Relaxed structures: ScZnIn

Films of ScZnIn with (11-20) faces were cut to different thicknesses. Each has the bulk's composition, and bare surfaces. The in-plane lattice was held at the bulk's, and all atoms relaxed.

ScZnIn (P63mc), relaxed in PBEsol:
{"group": "P6_3mc", "cell": {"a": 4.466, "c": 6.771}, "sites": [["In", "2b", "1/3", "2/3", 0.7746], ["Sc", "2a", 0, 0, 0.4997], ["Zn", "2b", "1/3", "2/3", 0.1928]]}

The (11-20) surface of ScZnIn (P63mc), 4.5 Å film, relaxed in r2SCAN:
12
Lattice="6.8959 0 0 0 7.7795 0 0 0 15.233" pbc="T T F"
In 1.8 1.479 6.186
In 5.248 6.3 6.186
Zn 5.248 1.354 6.417
Zn 1.8 6.425 6.417
Sc 0.076 3.89 7.031
Sc 3.524 3.89 7.031
Sc 0.076 0 8.202
Sc 3.524 0 8.202
Zn 1.8 2.536 8.816
Zn 5.248 5.244 8.816
In 5.248 2.411 9.047
In 1.8 5.369 9.047

The (11-20) surface of ScZnIn (P63mc), 4.5 Å film, relaxed in PBEsol:
12
Lattice="6.7705 0 0 0 7.7351 0 0 0 15.233" pbc="T T F"
In 1.767 1.463 6.192
In 5.152 6.272 6.192
Zn 5.152 1.352 6.421
Zn 1.767 6.383 6.421
Sc 0.074 3.868 7.024
Sc 3.46 3.868 7.024
Sc 0.074 0 8.209
Sc 3.46 0 8.209
Zn 1.767 2.515 8.812
Zn 5.152 5.22 8.812
In 5.152 2.404 9.041
In 1.767 5.331 9.041

The (11-20) surface of ScZnIn (P63mc), 6.7 Å film, relaxed in r2SCAN:
18
Lattice="6.8959 0 0 0 7.7795 0 0 0 17.4661" pbc="T T F"
In 1.558 1.35 6.24
In 5.006 6.429 6.24
Zn 5.542 1.347 6.387
Zn 2.094 6.432 6.387
Sc 3.522 3.754 6.559
Sc 0.074 4.026 6.559
Sc 3.501 0.155 8.733
Zn 1.555 2.503 8.733
In 5.413 2.584 8.733
In 1.965 5.195 8.733
Zn 5.003 5.277 8.733
Sc 0.053 7.624 8.733
Sc 3.522 3.754 10.907
Sc 0.074 4.026 10.907
Zn 5.542 1.347 11.079
Zn 2.094 6.432 11.079
In 1.558 1.35 11.226
In 5.006 6.429 11.226

The (11-20) surface of ScZnIn (P63mc), 6.7 Å film, relaxed in PBEsol:
18
Lattice="6.7705 0 0 0 7.7351 0 0 0 17.4661" pbc="T T F"
In 1.555 1.333 6.258
In 4.94 6.402 6.258
Zn 5.387 1.355 6.388
Zn 2.002 6.38 6.388
Sc 3.467 3.739 6.571
Sc 0.082 3.996 6.571
Sc 3.443 0.141 8.733
Zn 1.555 2.486 8.733
In 5.32 2.574 8.733
In 1.935 5.161 8.733
Zn 4.94 5.249 8.733
Sc 0.058 7.594 8.733
Sc 3.467 3.739 10.895
Sc 0.082 3.996 10.895
Zn 5.387 1.355 11.078
Zn 2.002 6.38 11.078
In 1.555 1.333 11.208
In 4.94 6.402 11.208

The (11-20) surface of ScZnIn (P63mc), 8.9 Å film, relaxed in r2SCAN:
24
Lattice="6.8959 0 0 0 7.7795 0 0 0 19.6991" pbc="T T F"
In 1.915 1.378 6.18
In 5.363 6.402 6.18
Zn 5.062 1.408 6.373
Zn 1.614 6.371 6.373
Sc 0.062 3.817 6.574
Sc 3.51 3.962 6.574
Sc 0.039 0.077 8.48
Sc 3.487 7.703 8.48
Zn 2.145 2.552 8.682
Zn 5.593 5.228 8.682
In 5.022 2.617 8.818
In 1.574 5.163 8.818
In 1.574 1.273 10.881
In 5.022 6.506 10.881
Zn 5.593 1.338 11.017
Zn 2.145 6.441 11.017
Sc 3.487 3.813 11.219
Sc 0.039 3.967 11.219
Sc 3.51 0.072 13.125
Sc 0.062 7.707 13.125
Zn 1.614 2.481 13.326
Zn 5.062 5.298 13.326
In 5.363 2.512 13.519
In 1.915 5.267 13.519

The (11-20) surface of ScZnIn (P63mc), 8.9 Å film, relaxed in PBEsol:
24
Lattice="6.7705 0 0 0 7.7351 0 0 0 19.6991" pbc="T T F"
In 1.857 1.366 6.2
In 5.243 6.369 6.2
Zn 5.014 1.388 6.403
Zn 1.628 6.347 6.403
Sc 0.063 3.804 6.598
Sc 3.449 3.931 6.598
Sc 0.039 0.063 8.511
Sc 3.424 7.672 8.511
Zn 2.066 2.536 8.679
Zn 5.451 5.199 8.679
In 4.948 2.6 8.819
In 1.563 5.135 8.819
In 1.563 1.268 10.88
In 4.948 6.467 10.88
Zn 5.451 1.332 11.02
Zn 2.066 6.403 11.02
Sc 3.424 3.805 11.188
Sc 0.039 3.931 11.188
Sc 3.449 0.064 13.101
Sc 0.063 7.671 13.101
Zn 1.628 2.479 13.297
Zn 5.014 5.256 13.297
In 5.243 2.502 13.5
In 1.857 5.234 13.5
